Relaxed crystal structures

La5CuBi3 (P63/mcm), relaxed in r2SCAN+rVV10:
{"group": "P6_3/mcm", "cell": {"a": 9.789, "c": 6.745}, "sites": [["La", "6g", 0.2552, 0, 0.25], ["Cu", "2b", 0, 0, 0], ["La", "4d", "1/3", "2/3", 0], ["Bi", "6g", 0.6157, 0, 0.25]]}

LiPd5Bi3 (P63/mcm), relaxed in r2SCAN+rVV10:
{"group": "P6_3/mcm", "cell": {"a": 8.154, "c": 5.818}, "sites": [["Pd", "6g", 0.3346, 0, 0.25], ["Li", "2b", 0, 0, 0], ["Pd", "4d", "1/3", "2/3", 0], ["Bi", "6g", 0.665, 0, 0.25]]}

Li2Ti3CuBi3 (P63/mcm), relaxed in r2SCAN+rVV10:
{"group": "P6_3/mcm", "cell": {"a": 8.356, "c": 5.688}, "sites": [["Ti", "6g", 0.2491, 0, 0.25], ["Cu", "2b", 0, 0, 0], ["Li", "4d", "1/3", "2/3", 0], ["Bi", "6g", 0.6122, 0, 0.25]]}

Li2Ti3ZnBi3 (P63/mcm), relaxed in r2SCAN+rVV10:
{"group": "P6_3/mcm", "cell": {"a": 8.402, "c": 5.772}, "sites": [["Ti", "6g", 0.2552, 0, 0.25], ["Zn", "2b", 0, 0, 0], ["Li", "4d", "1/3", "2/3", 0], ["Bi", "6g", 0.6118, 0, 0.25]]}

Li2Rh3PdBi3 (P63/mcm), relaxed in r2SCAN+rVV10:
{"group": "P6_3/mcm", "cell": {"a": 8.062, "c": 5.599}, "sites": [["Rh", "6g", 0.3023, 0, 0.25], ["Pd", "2b", 0, 0, 0], ["Li", "4d", "1/3", "2/3", 0], ["Bi", "6g", 0.6421, 0, 0.25]]}

Li2Rh3CuBi3 (P63/mcm), relaxed in r2SCAN+rVV10:
{"group": "P6_3/mcm", "cell": {"a": 8.04, "c": 5.558}, "sites": [["Rh", "6g", 0.2894, 0, 0.25], ["Cu", "2b", 0, 0, 0], ["Li", "4d", "1/3", "2/3", 0], ["Bi", "6g", 0.6369, 0, 0.25]]}

Li2Rh3AgBi3 (P63/mcm), relaxed in r2SCAN+rVV10:
{"group": "P6_3/mcm", "cell": {"a": 8.099, "c": 5.687}, "sites": [["Rh", "6g", 0.3016, 0, 0.25], ["Ag", "2b", 0, 0, 0], ["Li", "4d", "1/3", "2/3", 0], ["Bi", "6g", 0.6393, 0, 0.25]]}

Li2Rh4Bi3 (P63/mcm), relaxed in r2SCAN+rVV10:
{"group": "P6_3/mcm", "cell": {"a": 8.08, "c": 5.541}, "sites": [["Rh", "6g", 0.3016, 0, 0.25], ["Rh", "2b", 0, 0, 0], ["Li", "4d", "1/3", "2/3", 0], ["Bi", "6g", 0.6446, 0, 0.25]]}

Mg2Ti3CuBi3 (P63/mcm), relaxed in r2SCAN+rVV10:
{"group": "P6_3/mcm", "cell": {"a": 8.426, "c": 5.998}, "sites": [["Ti", "6g", 0.2453, 0, 0.25], ["Cu", "2b", 0, 0, 0], ["Mg", "4d", "1/3", "2/3", 0], ["Bi", "6g", 0.6122, 0, 0.25]]}

Mg2Ti3CoBi3 (P63/mcm), relaxed in r2SCAN+rVV10:
{"group": "P6_3/mcm", "cell": {"a": 8.483, "c": 5.875}, "sites": [["Ti", "6g", 0.2267, 0, 0.25], ["Co", "2b", 0, 0, 0], ["Mg", "4d", "1/3", "2/3", 0], ["Bi", "6g", 0.6077, 0, 0.25]]}

Ti5ZnBi3 (P63/mcm), relaxed in r2SCAN+rVV10:
{"group": "P6_3/mcm", "cell": {"a": 8.335, "c": 5.591}, "sites": [["Ti", "6g", 0.2667, 0, 0.25], ["Zn", "2b", 0, 0, 0], ["Ti", "4d", "1/3", "2/3", 0], ["Bi", "6g", 0.6166, 0, 0.25]]}

Li2Ti3Bi4 (P63/mcm), relaxed in r2SCAN+rVV10:
{"group": "P6_3/mcm", "cell": {"a": 8.82, "c": 5.897}, "sites": [["Ti", "6g", 0.2836, 0, 0.25], ["Bi", "2b", 0, 0, 0], ["Li", "4d", "1/3", "2/3", 0], ["Bi", "6g", 0.6133, 0, 0.25]]}
